Relaxed structures: I4/mcm BaTe2(101) on P4/nmm Ba2OTe(001)

3 cells of BaTe2(101) on 5 of Ba2OTe(001), with [010] along [110]; the film is strained by +3.5% and −1.1% in the plane and −0.2% along its normal. The learned potential PET-MAD placed the film on the substrate, for up to three pairs of terminations. DFT then relaxed up to 6 Å on each side of the interface, with the rest of the substrate held and the rest of the film rigid, and the same atoms of each slab alone.

The interface (64 Ba, 20 O and 68 Te atoms), relaxed in r2SCAN+rVV10:
152
Lattice="5.0417 5.0417 0 -15.1252 10.0835 0 0 0 53.76" pbc="T T F"
Ba 0.003 2.524 6.894
Ba -10.08 7.565 6.894
Ba -5.038 7.565 6.894
Ba 0.003 7.565 6.894
Ba -10.08 12.607 6.894
Te -7.561 5.045 7.215
Te -2.519 5.045 7.215
Te 2.523 5.045 7.215
Te -12.602 10.087 7.215
Te -7.561 10.087 7.215
O 0.005 2.526 9.274
O -10.079 7.567 9.274
O -5.037 7.567 9.274
O 0.005 7.567 9.274
O -10.079 12.609 9.274
Ba -2.528 2.521 10.175
Ba 2.514 2.521 10.175
Ba -5.048 5.042 10.18
Ba -0.006 5.042 10.18
Ba 5.036 5.042 10.18
Ba -7.57 7.563 10.175
Ba -2.528 7.563 10.175
Ba -10.089 10.083 10.18
Ba -5.048 10.083 10.18
Ba -7.57 12.605 10.175
O -7.563 5.042 11.056
O -2.521 5.042 11.056
O 2.521 5.042 11.056
O -12.604 10.084 11.056
O -7.563 10.084 11.056
Te 0 2.521 13.141
Te -10.084 7.563 13.141
Te -5.042 7.563 13.141
Te 0 7.563 13.141
Te -10.084 12.604 13.141
Ba -7.563 5.042 13.495
Ba -2.521 5.042 13.495
Ba 2.521 5.042 13.495
Ba -12.604 10.084 13.495
Ba -7.563 10.084 13.495
Ba 0 2.521 16.809
Ba -10.084 7.563 16.809
Ba -5.042 7.563 16.809
Ba 0 7.563 16.809
Ba -10.084 12.604 16.809
Te -7.563 5.042 17.163
Te -2.521 5.042 17.163
Te 2.521 5.042 17.163
Te -12.604 10.084 17.163
Te -7.563 10.084 17.163
O 0 2.521 19.248
O -10.084 7.563 19.248
O -5.042 7.563 19.248
O 0 7.563 19.248
O -10.084 12.604 19.248
Ba -15.021 10.129 19.987
Ba -2.497 2.598 20.062
Ba -2.536 7.496 20.093
Ba -5.1 10.033 20.128
Ba 2.543 2.617 20.18
Ba -5.076 5.007 20.195
Ba 0.096 5.093 20.23
Ba -7.595 7.481 20.158
Ba -10.095 10.038 20.155
Ba -7.527 12.532 20.203
O -2.429 5.016 21.01
O -2.634 9.984 21.016
O 2.785 5.19 21.057
O -7.594 9.979 21.071
O -12.636 10.143 21.061
Te -10.298 7.578 23.045
Te 0.038 7.573 22.98
Te -10.066 12.586 22.974
Te -5.136 7.237 23.077
Te 0.451 2.91 23.24
Ba -2.674 9.873 23.446
Ba -2.411 5.043 23.477
Ba 2.913 5.454 23.456
Ba -12.639 10.184 23.46
Ba -7.511 9.793 23.562
Te -9.883 11.48 25.563
Te -2.713 2.816 26.162
Te -4.765 9.95 26.175
Ba -5.313 6.549 26.648
Ba -6.696 12.798 26.615
Ba 0.886 4.509 26.69
Te -9.883 14.581 26.969
Te -1.896 6.347 27.242
Te -8.415 7.916 27.239
Te 0.552 1.721 28.66
Te -1.229 8.682 28.666
Te -8.035 10.332 28.721
Ba -11.065 12.182 29.334
Ba -2.772 3.677 29.403
Ba -4.398 10.445 29.447
Te 2.254 5.182 29.978
Te -4.453 6.859 30.039
Te -11.185 8.633 30.016
Te -0.023 4.705 31.541
Te -6.745 6.386 31.541
Te -8.426 13.108 31.541
Ba -0.146 1.161 32.162
Ba -1.826 7.883 32.162
Ba -8.548 9.563 32.162
Te -3.323 2.954 32.796
Te -5.004 9.676 32.796
Te -11.726 11.357 32.796
Te -2.816 5.234 34.33
Te -9.539 6.915 34.33
Te -11.219 13.637 34.33
Ba 0.731 5.35 34.97
Ba -5.991 7.03 34.97
Ba -12.713 8.711 34.97
Te 0.613 1.808 35.587
Te -1.068 8.53 35.587
Te -7.79 10.211 35.587
Te -1.651 1.292 37.141
Te -3.332 8.014 37.141
Te -10.054 9.695 37.141
Ba -3.455 4.47 37.761
Ba -5.135 11.192 37.761
Ba -11.858 12.873 37.761
Te 0.09 4.582 38.395
Te -6.632 6.263 38.395
Te -8.313 12.985 38.395
Te 0.597 6.863 39.929
Te -6.125 8.543 39.929
Te -12.848 10.224 39.929
Ba -0.897 1.937 40.569
Ba -2.578 8.659 40.569
Ba -9.3 10.339 40.569
Te -2.696 5.117 41.186
Te -9.419 6.798 41.186
Te -11.099 13.52 41.186
Te 1.75 2.946 42.748
Te -4.972 4.627 42.748
Te -6.653 11.349 42.748
Ba -0.003 6.13 43.405
Ba -6.726 7.811 43.405
Ba -13.448 9.491 43.405
Te -1.458 1.227 43.912
Te -3.138 7.95 43.912
Te -9.861 9.63 43.912
Te -0.89 3.544 45.695
Te -7.613 5.224 45.695
Te -9.293 11.947 45.695
Ba 2.73 3.779 46.113
Ba -3.992 5.459 46.113
Ba -5.673 12.182 46.113
Te 0.084 6.118 46.845
Te -6.638 7.799 46.845
Te -13.36 9.479 46.845

The strained slab of I4/mcm BaTe2(101) alone (24 Ba and 48 Te atoms), relaxed in r2SCAN+rVV10:
72
Lattice="5.0417 5.0417 0 -15.1252 10.0835 0 0 0 34.56" pbc="T T F"
Te -2.186 3.376 6.758
Te -4.607 10.03 6.834
Te -10.513 13.094 7.071
Te -0.528 0.956 7.294
Ba -7.017 12.389 7.491
Ba 1.213 4.595 7.565
Ba -5.308 6.652 7.606
Te -8.617 7.754 7.956
Te -1.708 6.361 8.191
Te -1.142 8.776 9.618
Te 0.555 1.914 9.687
Te -7.975 10.079 9.714
Ba -2.681 3.726 10.253
Ba -4.346 10.393 10.298
Ba -10.975 12.049 10.3
Te 2.305 5.192 10.912
Te -11.188 8.551 10.856
Te -4.408 6.875 10.966
Te 0.012 4.712 12.468
Te -6.71 6.393 12.468
Te -8.39 13.115 12.468
Ba -0.11 1.167 13.089
Ba -1.791 7.889 13.089
Ba -8.513 9.57 13.089
Te -3.288 2.96 13.723
Te -4.968 9.682 13.723
Te -11.691 11.363 13.723
Te -2.781 5.241 15.257
Te -9.503 6.921 15.257
Te -11.184 13.643 15.257
Ba 0.767 5.356 15.897
Ba -5.955 7.037 15.897
Ba -12.678 8.717 15.897
Te 0.648 1.815 16.514
Te -1.032 8.537 16.514
Te -7.755 10.218 16.514
Te -1.616 1.299 18.067
Te -3.297 8.021 18.067
Te -10.019 9.702 18.067
Ba -3.419 4.476 18.688
Ba -5.1 11.199 18.688
Ba -11.822 12.879 18.688
Te 0.125 4.589 19.322
Te -6.597 6.269 19.322
Te -8.278 12.992 19.322
Te 0.632 6.869 20.856
Te -6.09 8.55 20.856
Te -12.812 10.23 20.856
Ba -0.862 1.943 21.496
Ba -2.542 8.665 21.496
Ba -9.265 10.346 21.496
Te -2.661 5.124 22.113
Te -9.383 6.804 22.113
Te -11.064 13.527 22.113
Te 1.785 2.953 23.674
Te -4.937 4.633 23.674
Te -6.618 11.355 23.674
Ba 0.032 6.137 24.332
Ba -6.691 7.817 24.332
Ba -13.413 9.498 24.332
Te -1.422 1.234 24.839
Te -3.103 7.956 24.839
Te -9.825 9.637 24.839
Te -0.855 3.551 26.622
Te -7.577 5.231 26.622
Te -9.258 11.954 26.622
Ba 2.765 3.785 27.04
Ba -3.957 5.466 27.04
Ba -10.679 7.147 27.04
Te 0.119 6.125 27.772
Te -6.603 7.805 27.772
Te -13.325 9.486 27.772
